Relaxed crystal structures

Al2SbAs (I-42d), relaxed in r2SCAN+D4:
{"group": "I-42d", "cell": {"a": 5.911, "c": 11.776}, "sites": [["As", "4a", 0, 0, 0], ["Sb", "4b", 0, 0, 0.5], ["Al", "8d", 0.2237, 0.25, 0.125]]}

Zn2SbI (I-42d), relaxed in r2SCAN+D4:
{"group": "I-42d", "cell": {"a": 6.214, "c": 12.652}, "sites": [["I", "4a", 0, 0, 0], ["Sb", "4b", 0, 0, 0.5], ["Zn", "8d", 0.2969, 0.25, 0.125]]}

ZnAl2Sb2I2 (P-4m2), relaxed in r2SCAN+D4:
{"group": "P-4m2", "cell": {"a": 4.326, "c": 12.323}, "sites": [["Zn", "1a", 0, 0, 0], ["Sb", "2g", 0, 0.5, 0.12], ["Al", "2f", 0.5, 0.5, 0.236], ["I", "2g", 0, 0.5, 0.6247]]}

Zn2SiSb2I2 (P-4m2), relaxed in r2SCAN+D4:
{"group": "P-4m2", "cell": {"a": 4.235, "c": 12.305}, "sites": [["Si", "1a", 0, 0, 0], ["Sb", "2g", 0, 0.5, 0.1246], ["Zn", "2f", 0.5, 0.5, 0.2442], ["I", "2g", 0, 0.5, 0.6259]]}

Zn3SbI3 (Amm2), relaxed in r2SCAN+D4:
{"group": "Amm2", "cell": {"a": 4.373, "b": 8.687, "c": 12.327}, "sites": [["Sb", "2a", 0, 0, 0], ["I", "2a", 0, 0, 0.507], ["Zn", "2b", 0.5, 0, 0.8942], ["Zn", "4d", 0, 0.2414, 0.1179], ["I", "4e", 0.5, 0.2498, 0.2546]]}

ZnAlSbI (P-3m1), relaxed in r2SCAN+D4:
{"group": "P-3m1", "cell": {"a": 4.305, "c": 15.746}, "sites": [["Al", "2c", 0, 0, 0.0818], ["Sb", "2d", "1/3", "2/3", 0.1419], ["Zn", "2d", "1/3", "2/3", 0.3022], ["I", "2d", "1/3", "2/3", 0.6141]]}

Zn2SbI (P-3m1), relaxed in r2SCAN+D4:
{"group": "P-3m1", "cell": {"a": 4.41, "c": 14.682}, "sites": [["Sb", "2d", "1/3", "2/3", 0.1187], ["Zn", "2d", "1/3", "2/3", 0.9013], ["Zn", "2d", "1/3", "2/3", 0.2911], ["I", "2d", "1/3", "2/3", 0.6207]]}

CuSbI (P-3m1), relaxed in r2SCAN+D4:
{"group": "P-3m1", "cell": {"a": 4.1, "c": 12.385}, "sites": [["I", "2d", "1/3", "2/3", 0.1541], ["Cu", "2d", "1/3", "2/3", 0.9456], ["Sb", "2d", "1/3", "2/3", 0.5651]]}

Zn3SbI3 (R3m), relaxed in r2SCAN+D4:
{"group": "R3m", "cell": {"a": 8.71, "c": 10.487}, "sites": [["Sb", "3a", 0, 0, 0.02], ["Zn", "9b", 0.8588, 0.1412, 0.8891], ["I", "9b", 0.5023, 0.4977, -0.033]]}

ThSbCl (P4/nmm), relaxed in r2SCAN+D4:
{"group": "P4/nmm", "origin": 2, "cell": {"a": 4.41, "c": 8.306}, "sites": [["Cl", "2a", 0.75, 0.25, 0], ["Th", "2c", 0.25, 0.25, 0.2514], ["Sb", "2c", 0.25, 0.25, 0.6379]]}

AlSb (P63mc), relaxed in r2SCAN+D4:
{"group": "P6_3mc", "cell": {"a": 4.339, "c": 7.152}, "sites": [["Al", "2b", "1/3", "2/3", 0], ["Sb", "2b", "1/3", "2/3", 0.3737]]}
